Relaxed structures from a DFT study of N on O's site next to Ti on Hf's site in HfO2 (Pca21)

They can include metastable forms and reference structures, such as a clean host or a free molecule. Learned potentials proposed many of the starting structures, and made any amorphous part.

A periodic cell (Hf47NO95Ti, charge -1), relaxed in DD-r2SCAN (21.2% exact exchange):
144
Lattice="-5.2256 -10.0338 5.043 -5.2256 5.0169 -10.086 5.2256 -5.0169 -10.086" pbc="T T T"
Ti -0.101 -1.128 -17.532
O -1.41 -4.842 -16.378
O -1.414 0.163 -16.386
O -0.703 -2.171 -15.872
Hf -2.456 -6.207 -15.109
Hf 0.156 -3.844 -15.121
Hf -2.438 -1.178 -15.135
O -3.828 -5.198 -13.863
O -1.218 -4.827 -13.859
O -3.826 -0.195 -13.86
O -1.22 0.184 -13.866
O -4.513 -7.848 -13.345
O -1.912 -7.181 -13.306
O -4.531 -2.856 -13.306
O 0.683 -2.866 -13.299
O -1.911 -2.168 -13.323
Hf -2.813 -8.915 -12.608
Hf -5.392 -6.198 -12.604
Hf -0.173 -6.192 -12.595
Hf 2.437 -3.851 -12.597
Hf -2.782 -3.848 -12.601
Hf -0.174 -1.171 -12.599
Hf -2.786 1.168 -12.599
N -4.061 -10.309 -11.423
O -1.374 -9.829 -11.351
O -4.014 -5.21 -11.343
O 1.208 -5.205 -11.339
O -1.407 -4.826 -11.339
O 3.828 -4.822 -11.326
O -4.022 -0.177 -11.324
O -1.405 0.19 -11.343
O -3.316 -7.884 -10.79
O -5.932 -7.194 -10.814
O -0.694 -7.168 -10.771
O 1.907 -2.856 -10.788
O -3.314 -2.847 -10.791
O -5.926 -2.16 -10.791
O -0.708 -2.155 -10.782
O -3.311 2.159 -10.775
Hf -2.471 -11.189 -10.109
Hf -5.055 -8.919 -10.125
Hf 0.17 -8.868 -10.078
Hf -2.45 -6.201 -10.082
Hf 0.17 -3.851 -10.08
Hf -5.057 -3.848 -10.083
Hf -2.453 -1.154 -10.066
Hf 2.818 -6.207 -10.03
Hf -5.064 1.21 -10.041
O -3.835 -10.233 -8.819
O -1.227 -9.842 -8.83
O -3.827 -5.204 -8.825
O 1.409 -5.204 -8.82
O 4.076 -4.872 -8.768
O -6.436 -4.833 -8.83
O -1.215 -4.824 -8.819
O -3.825 -0.133 -8.802
O -6.43 0.186 -8.812
O -1.21 0.193 -8.823
O -1.927 -12.189 -8.252
O -4.525 -7.88 -8.273
O 0.683 -7.88 -8.26
O -7.146 -7.175 -8.266
O -1.922 -7.169 -8.26
O 3.3 -7.198 -8.278
O 0.698 -2.864 -8.264
O -4.521 -2.845 -8.28
O -7.138 -2.165 -8.275
O -1.923 -2.152 -8.264
O -4.55 2.277 -8.206
Hf -0.179 -11.208 -7.559
Hf -2.791 -8.866 -7.567
Hf 2.456 -8.85 -7.552
Hf -5.388 -6.201 -7.566
Hf -0.168 -6.188 -7.559
Hf -8.013 -3.854 -7.569
Hf -2.781 -3.85 -7.56
Hf 2.467 -3.869 -7.559
Hf -0.167 -1.172 -7.564
Hf -5.4 -1.171 -7.547
Hf -2.793 1.211 -7.531
O -4.015 -10.225 -6.302
O 1.201 -10.232 -6.295
O -1.402 -9.837 -6.303
O -9.236 -5.216 -6.339
O -4.007 -5.211 -6.304
O 1.212 -5.215 -6.299
O -6.619 -4.822 -6.311
O -1.398 -4.821 -6.298
O -4.023 -0.196 -6.296
O -1.4 0.191 -6.309
O -5.913 -7.181 -5.759
O -8.54 -2.862 -5.774
O -3.311 -2.857 -5.753
O 1.918 -2.868 -5.75
O -0.699 -12.195 -5.748
O -3.305 -7.878 -5.743
O 1.91 -7.883 -5.74
O -0.695 -7.172 -5.744
O -5.924 -2.167 -5.746
O -0.696 -2.155 -5.747
O -3.284 2.103 -5.683
Hf 0.17 -13.91 -5.029
Hf -2.438 -11.209 -5.044
Hf -5.057 -8.866 -5.036
Hf 0.167 -8.871 -5.039
Hf -7.668 -6.177 -5.048
Hf -2.439 -6.189 -5.035
Hf -5.055 -3.852 -5.035
Hf 0.171 -3.848 -5.04
Hf -2.452 -1.162 -5.043
O -9.015 -5.169 -3.86
O -3.824 -10.229 -3.784
O -1.216 -9.848 -3.779
O -3.815 -5.206 -3.779
O -6.42 -4.84 -3.787
O -1.208 -4.824 -3.774
O -3.834 -0.202 -3.775
O -1.221 0.197 -3.782
O -1.913 -12.208 -3.239
O -4.521 -7.875 -3.23
O -7.13 -7.174 -3.234
O -1.911 -7.174 -3.222
O -4.525 -2.864 -3.221
O 0.702 -2.855 -3.233
O -1.916 -2.16 -3.241
Hf -2.779 -8.867 -2.519
Hf -5.386 -6.182 -2.516
Hf -0.164 -6.179 -2.506
Hf -2.775 -3.841 -2.508
Hf -0.174 -1.165 -2.53
O -4.01 -10.226 -1.269
O -1.399 -9.843 -1.259
O -4 -5.213 -1.258
O -1.395 -4.818 -1.245
O -3.312 -7.873 -0.71
O -5.932 -7.177 -0.72
O -3.309 -2.855 -0.701
O -0.697 -2.166 -0.739
Hf -2.438 -11.213 -0.001
Hf -5.062 -8.861 -0.005
Hf -2.443 -6.183 0.01
O -3.831 -10.226 1.241
O -3.824 -5.203 1.264
O -4.53 -7.872 1.798

A periodic cell (Hf47NO95Ti, charge +3), relaxed in r2SCAN:
144
Lattice="-5.2462 -10.0603 5.0588 -5.2462 5.0301 -10.1176 5.2462 -5.0301 -10.1176" pbc="T T T"
Hf -0.1 -1.062 -17.87
O -1.385 0.076 -16.462
O -1.349 -4.778 -16.434
O -2.796 -2.652 -15.697
Hf -2.428 -6.193 -15.174
Ti -2.547 -0.759 -15.179
Hf 0.224 -4.007 -15.103
N -1.537 -2.451 -15.016
O -3.864 -5.268 -13.899
O -1.235 -4.881 -13.855
O -3.819 -0.156 -13.905
O -1.248 0.184 -13.944
O -1.909 -2.268 -13.632
O -1.932 -7.214 -13.359
O 0.681 -2.848 -13.377
O -4.554 -7.927 -13.348
O -4.514 -2.882 -13.348
Hf -2.777 -8.888 -12.64
Hf -5.436 -6.251 -12.631
Hf -0.176 -6.253 -12.598
Hf -2.84 -3.975 -12.598
Hf 2.455 -3.842 -12.633
Hf -0.115 -1.129 -12.634
Hf -2.799 1.225 -12.612
O -4.072 -10.286 -11.391
O -1.42 -9.874 -11.364
O -4.037 -5.253 -11.371
O 1.209 -5.219 -11.374
O 3.836 -4.813 -11.387
O -4.032 -0.188 -11.385
O -1.405 0.177 -11.411
O -1.426 -4.875 -11.345
O -3.334 -2.856 -10.881
O -0.748 -2.204 -10.94
O -3.315 -7.916 -10.819
O -5.965 -7.235 -10.839
O -0.695 -7.217 -10.796
O 1.907 -2.853 -10.836
O -5.956 -2.175 -10.829
O -3.326 2.176 -10.815
Hf -2.455 -11.245 -10.109
Hf -5.051 -8.879 -10.111
Hf 0.183 -8.903 -10.094
Hf -2.45 -6.226 -10.074
Hf 2.786 -6.195 -10.119
Hf -5.085 -3.862 -10.113
Hf 0.148 -3.858 -10.12
Hf -2.465 -1.169 -10.123
Hf -5.083 1.182 -10.128
O -3.839 -10.25 -8.85
O -6.466 -4.832 -8.858
O 4.024 -4.784 -8.89
O -3.849 -0.172 -8.855
O -6.468 0.203 -8.856
O -1.23 0.201 -8.874
O -1.205 -9.864 -8.834
O -3.836 -5.222 -8.849
O 1.408 -5.219 -8.842
O -1.211 -4.84 -8.839
O -1.919 -12.212 -8.286
O -4.538 -7.895 -8.303
O -7.164 -7.179 -8.291
O -1.892 -7.2 -8.267
O 3.382 -7.163 -8.256
O -4.528 -2.862 -8.312
O 0.705 -2.855 -8.311
O -7.156 -2.151 -8.295
O -1.91 -2.175 -8.334
O -4.571 2.185 -8.288
O 0.775 -7.887 -8.244
Hf 2.535 -8.906 -7.663
Hf -0.15 -11.204 -7.566
Hf -2.779 -8.881 -7.576
Hf -5.404 -6.185 -7.591
Hf -0.149 -6.203 -7.585
Hf -2.778 -3.864 -7.582
Hf -8.039 -3.849 -7.604
Hf 2.435 -3.84 -7.604
Hf -5.396 -1.187 -7.596
Hf -0.18 -1.151 -7.604
Hf -2.811 1.184 -7.593
O -4.035 -10.248 -6.322
O 1.258 -10.056 -6.297
O -1.418 -9.861 -6.301
O -9.262 -5.196 -6.332
O -4.015 -5.232 -6.32
O 1.235 -5.219 -6.303
O -1.385 -4.85 -6.311
O -6.636 -4.808 -6.327
O -3.986 -0.239 -6.321
O -1.417 0.211 -6.329
O -0.686 -12.176 -5.756
O -3.292 -7.899 -5.758
O -5.943 -7.191 -5.782
O -3.308 -2.882 -5.764
O -8.582 -2.8 -5.803
O -0.696 -2.156 -5.786
O -5.93 -2.137 -5.755
O -3.514 2.223 -5.788
O -0.576 -7.202 -5.744
O 1.947 -2.91 -5.746
Hf 0.179 -13.873 -5.1
Hf -2.475 -11.235 -5.055
Hf -7.67 -6.189 -5.079
Hf -5.061 -3.86 -5.057
Hf -2.432 -1.191 -5.065
Hf -5.075 -8.866 -5.046
Hf 0.086 -8.926 -4.964
Hf -2.436 -6.202 -5.045
Hf 0.138 -3.83 -5.041
O -3.851 -10.25 -3.795
O -1.236 -9.884 -3.776
O -9.084 -5.209 -3.831
O -3.823 -5.234 -3.793
O -1.199 -4.853 -3.777
O -6.46 -4.839 -3.792
O -3.856 -0.208 -3.785
O -1.236 0.198 -3.795
O -1.936 -12.223 -3.241
O -4.554 -7.893 -3.237
O -7.186 -7.188 -3.248
O -1.899 -7.227 -3.25
O -4.546 -2.881 -3.223
O 0.691 -2.85 -3.23
O -1.919 -2.172 -3.238
Hf -2.812 -8.892 -2.511
Hf -5.427 -6.203 -2.523
Hf -0.169 -6.224 -2.51
Hf -2.788 -3.864 -2.521
Hf -0.174 -1.152 -2.522
O -4.037 -10.27 -1.261
O -1.411 -9.882 -1.26
O -4.042 -5.23 -1.252
O -1.407 -4.842 -1.257
O -3.345 -7.896 -0.712
O -6.008 -7.225 -0.722
O -3.31 -2.871 -0.684
O -0.692 -2.132 -0.686
Hf -2.466 -11.231 0.006
Hf -5.09 -8.894 0.005
Hf -2.459 -6.218 -0.008
O -3.849 -10.246 1.261
O -3.825 -5.234 1.278
O -4.554 -7.877 1.82

A periodic cell (Hf47NO95Ti, charge +1), relaxed in r2SCAN:
144
Lattice="-5.2462 -10.0603 5.0588 -5.2462 5.0301 -10.1176 5.2462 -5.0301 -10.1176" pbc="T T T"
Hf -0.212 -1.171 -17.724
O -1.394 -4.891 -16.463
O -1.413 0.237 -16.409
O -2.51 -2.592 -15.985
N -1.044 -2.261 -15.874
Hf -2.451 -6.192 -15.163
Hf 0.175 -3.924 -15.164
Ti -2.397 -0.891 -15.109
O -3.863 -5.226 -13.91
O -1.238 -4.826 -13.903
O -3.786 -0.173 -13.918
O -1.211 0.222 -13.926
O -1.929 -7.201 -13.361
O -4.519 -2.852 -13.421
O 0.695 -2.871 -13.368
O -4.546 -7.902 -13.344
O -1.967 -2.078 -13.295
Hf 2.449 -3.858 -12.655
Hf -2.783 -3.814 -12.651
Hf -0.19 -1.187 -12.653
Hf -2.791 -8.897 -12.641
Hf -5.413 -6.225 -12.619
Hf -0.175 -6.216 -12.639
Hf -2.787 1.201 -12.624
O -4.071 -10.278 -11.373
O -1.422 -9.868 -11.361
O -4.026 -5.217 -11.382
O 1.217 -5.226 -11.391
O -1.406 -4.834 -11.381
O 3.852 -4.808 -11.384
O -4.034 -0.178 -11.387
O -1.401 0.208 -11.384
O -5.944 -2.177 -10.851
O -3.313 -7.896 -10.827
O -5.937 -7.179 -10.808
O -0.69 -7.197 -10.819
O -3.332 -2.856 -10.831
O 1.927 -2.881 -10.831
O -0.694 -2.164 -10.821
O -3.323 2.179 -10.822
Hf -2.461 -11.233 -10.102
Hf -5.05 -8.867 -10.116
Hf 0.178 -8.886 -10.099
Hf -2.445 -6.194 -10.112
Hf 2.796 -6.193 -10.15
Hf -5.076 -3.868 -10.117
Hf 0.161 -3.866 -10.12
Hf -2.451 -1.166 -10.125
Hf -5.077 1.192 -10.13
O -3.832 -5.233 -8.851
O 1.408 -5.228 -8.855
O -1.213 -4.839 -8.851
O -3.843 -0.188 -8.859
O -6.451 0.184 -8.868
O -1.224 0.203 -8.855
O -3.839 -10.248 -8.849
O -1.198 -9.866 -8.828
O -6.463 -4.832 -8.849
O 4.025 -4.828 -8.846
O 3.369 -7.215 -8.417
O -1.912 -12.215 -8.281
O -4.537 -7.89 -8.288
O 0.771 -7.892 -8.268
O -7.167 -7.182 -8.291
O -1.889 -7.205 -8.289
O -4.536 -2.885 -8.295
O 0.695 -2.867 -8.298
O -7.155 -2.172 -8.318
O -1.928 -2.164 -8.302
O -4.552 2.179 -8.311
Hf 2.55 -8.909 -7.676
Hf -0.153 -11.214 -7.559
Hf -2.793 -8.888 -7.581
Hf -5.411 -6.193 -7.583
Hf -0.136 -6.209 -7.59
Hf -8.04 -3.851 -7.593
Hf -2.779 -3.869 -7.586
Hf 2.439 -3.855 -7.59
Hf -5.401 -1.201 -7.59
Hf -0.182 -1.169 -7.591
Hf -2.808 1.176 -7.596
O -4.041 -10.256 -6.319
O 1.231 -10.02 -6.303
O -1.439 -9.881 -6.298
O -9.269 -5.203 -6.322
O -4.012 -5.234 -6.32
O 1.27 -5.249 -6.291
O -1.375 -4.857 -6.322
O -6.65 -4.82 -6.316
O -4.015 -0.215 -6.329
O -1.422 0.204 -6.321
O -3.289 -7.899 -5.756
O -5.937 -7.187 -5.766
O -0.577 -7.218 -5.767
O -3.311 -2.882 -5.767
O 1.924 -2.858 -5.77
O -8.597 -2.8 -5.808
O -5.937 -2.174 -5.754
O -0.699 -2.169 -5.774
O -3.435 2.209 -5.78
O -0.676 -12.183 -5.739
Hf 0.172 -13.909 -5.057
Hf -2.491 -11.257 -5.053
Hf -5.077 -8.886 -5.061
Hf -7.692 -6.19 -5.053
Hf -2.428 -6.204 -5.053
Hf -5.064 -3.866 -5.055
Hf 0.186 -3.856 -5.06
Hf -2.448 -1.187 -5.064
Hf 0.043 -8.953 -4.967
O -3.853 -10.258 -3.787
O -1.255 -9.894 -3.766
O -9.08 -5.207 -3.801
O -3.81 -5.236 -3.793
O -1.182 -4.853 -3.791
O -6.451 -4.838 -3.782
O -3.851 -0.214 -3.794
O -1.23 0.197 -3.795
O -1.891 -7.229 -3.262
O -1.927 -12.232 -3.23
O -4.549 -7.89 -3.238
O -7.177 -7.191 -3.235
O -4.547 -2.875 -3.231
O 0.705 -2.86 -3.244
O -1.919 -2.167 -3.245
Hf -2.821 -8.888 -2.515
Hf -5.422 -6.206 -2.519
Hf -0.15 -6.206 -2.53
Hf -2.788 -3.856 -2.526
Hf -0.164 -1.163 -2.538
O -4.045 -10.251 -1.258
O -1.416 -9.863 -1.26
O -4.043 -5.223 -1.255
O -1.409 -4.845 -1.27
O -0.695 -2.156 -0.752
O -3.343 -7.889 -0.718
O -5.984 -7.211 -0.715
O -3.32 -2.87 -0.712
Hf -2.458 -11.224 0.005
Hf -5.092 -8.886 0.006
Hf -2.45 -6.218 -0.016
O -3.842 -10.242 1.265
O -3.821 -5.245 1.272
O -4.553 -7.88 1.818

A periodic cell (Hf47NO95Ti, charge -1), relaxed in r2SCAN:
144
Lattice="-5.2462 -10.0603 5.0588 -5.2462 5.0301 -10.1176 5.2462 -5.0301 -10.1176" pbc="T T T"
Ti -0.1 -1.13 -17.601
O -1.421 -4.853 -16.427
O -1.424 0.169 -16.434
O -0.706 -2.178 -15.914
Hf -2.465 -6.223 -15.158
Hf 0.157 -3.853 -15.17
Hf -2.445 -1.182 -15.185
O -3.838 -5.214 -13.905
O -1.218 -4.838 -13.9
O -3.837 -0.197 -13.902
O -1.22 0.187 -13.907
O -4.533 -7.869 -13.387
O -1.921 -2.173 -13.362
O -1.922 -7.2 -13.346
O -4.551 -2.863 -13.347
O 0.685 -2.874 -13.339
Hf -2.825 -8.939 -12.648
Hf -5.414 -6.215 -12.645
Hf -0.175 -6.208 -12.637
Hf -2.793 -3.859 -12.642
Hf 2.447 -3.861 -12.639
Hf -0.175 -1.174 -12.641
Hf -2.797 1.17 -12.641
N -4.074 -10.332 -11.454
O -1.382 -9.851 -11.385
O -4.035 -5.225 -11.377
O 1.208 -5.221 -11.372
O -1.417 -4.837 -11.372
O 3.839 -4.833 -11.359
O -4.042 -0.18 -11.358
O -1.415 0.192 -11.377
O -3.329 -7.901 -10.824
O -5.953 -7.213 -10.847
O -0.695 -7.187 -10.804
O -3.325 -2.855 -10.824
O 1.916 -2.863 -10.821
O -5.948 -2.166 -10.824
O -0.708 -2.161 -10.814
O -3.323 2.165 -10.81
Hf -5.074 -8.943 -10.159
Hf -2.481 -11.216 -10.146
Hf 0.172 -8.891 -10.113
Hf -2.459 -6.217 -10.116
Hf 2.828 -6.225 -10.065
Hf -5.076 -3.857 -10.117
Hf 0.171 -3.861 -10.113
Hf -2.461 -1.158 -10.1
Hf -5.084 1.21 -10.078
O -1.228 -9.866 -8.856
O -3.837 -5.219 -8.851
O -6.457 -4.844 -8.856
O -3.847 -10.262 -8.845
O 1.419 -5.219 -8.846
O 4.096 -4.882 -8.795
O -1.214 -4.835 -8.844
O -3.835 -0.136 -8.828
O -6.45 0.189 -8.837
O -1.21 0.195 -8.848
O -1.937 -12.222 -8.277
O -4.544 -7.9 -8.298
O 0.684 -7.899 -8.286
O -7.176 -7.195 -8.292
O -1.931 -7.188 -8.285
O 3.31 -7.216 -8.303
O -4.541 -2.852 -8.304
O 0.699 -2.87 -8.289
O -7.168 -2.171 -8.3
O -1.933 -2.159 -8.289
O -4.57 2.28 -8.234
Hf -0.182 -11.237 -7.586
Hf -2.803 -8.889 -7.593
Hf 2.465 -8.873 -7.578
Hf -5.409 -6.217 -7.592
Hf -0.169 -6.205 -7.584
Hf -8.045 -3.864 -7.595
Hf -2.792 -3.86 -7.585
Hf 2.476 -3.878 -7.585
Hf -5.422 -1.174 -7.572
Hf -0.167 -1.176 -7.589
Hf -2.803 1.213 -7.557
O -9.277 -5.231 -6.356
O -4.035 -10.253 -6.32
O 1.201 -10.262 -6.313
O -1.412 -9.861 -6.321
O -4.028 -5.227 -6.322
O 1.212 -5.23 -6.317
O -6.65 -4.833 -6.329
O -1.408 -4.832 -6.315
O -4.044 -0.198 -6.314
O -1.41 0.193 -6.326
O -0.7 -12.228 -5.766
O -3.316 -7.898 -5.76
O 1.918 -7.903 -5.758
O -5.935 -7.201 -5.776
O -0.696 -7.191 -5.761
O -8.571 -2.869 -5.791
O -3.323 -2.864 -5.769
O 1.926 -2.874 -5.768
O -5.946 -2.173 -5.763
O -0.697 -2.161 -5.763
O -3.298 2.111 -5.703
Hf -2.447 -11.239 -5.062
Hf -5.076 -8.89 -5.054
Hf 0.168 -8.895 -5.057
Hf -7.697 -6.194 -5.067
Hf -2.448 -6.206 -5.053
Hf -5.075 -3.862 -5.053
Hf 0.172 -3.858 -5.058
Hf -2.462 -1.165 -5.06
Hf 0.17 -13.945 -5.049
O -9.049 -5.187 -3.87
O -3.834 -10.258 -3.794
O -1.216 -9.872 -3.789
O -3.826 -5.222 -3.789
O -6.442 -4.851 -3.798
O -1.209 -4.835 -3.784
O -3.844 -0.205 -3.784
O -1.221 0.199 -3.791
O -1.922 -12.241 -3.249
O -4.541 -7.896 -3.24
O -7.162 -7.194 -3.243
O -1.921 -7.194 -3.232
O -4.545 -2.871 -3.231
O 0.703 -2.862 -3.242
O -1.926 -2.167 -3.25
Hf -2.791 -8.891 -2.53
Hf -5.408 -6.199 -2.527
Hf -0.164 -6.196 -2.517
Hf -2.787 -3.852 -2.519
Hf -0.175 -1.169 -2.54
O -4.03 -10.254 -1.27
O -1.409 -9.866 -1.261
O -4.02 -5.229 -1.26
O -1.404 -4.828 -1.247
O -3.324 -7.893 -0.712
O -5.954 -7.196 -0.723
O -3.321 -2.862 -0.704
O -0.697 -2.171 -0.739
Hf -2.446 -11.242 -0.003
Hf -5.081 -8.883 -0.007
Hf -2.452 -6.2 0.007
O -3.841 -10.254 1.247
O -3.835 -5.218 1.269
O -4.549 -7.892 1.805
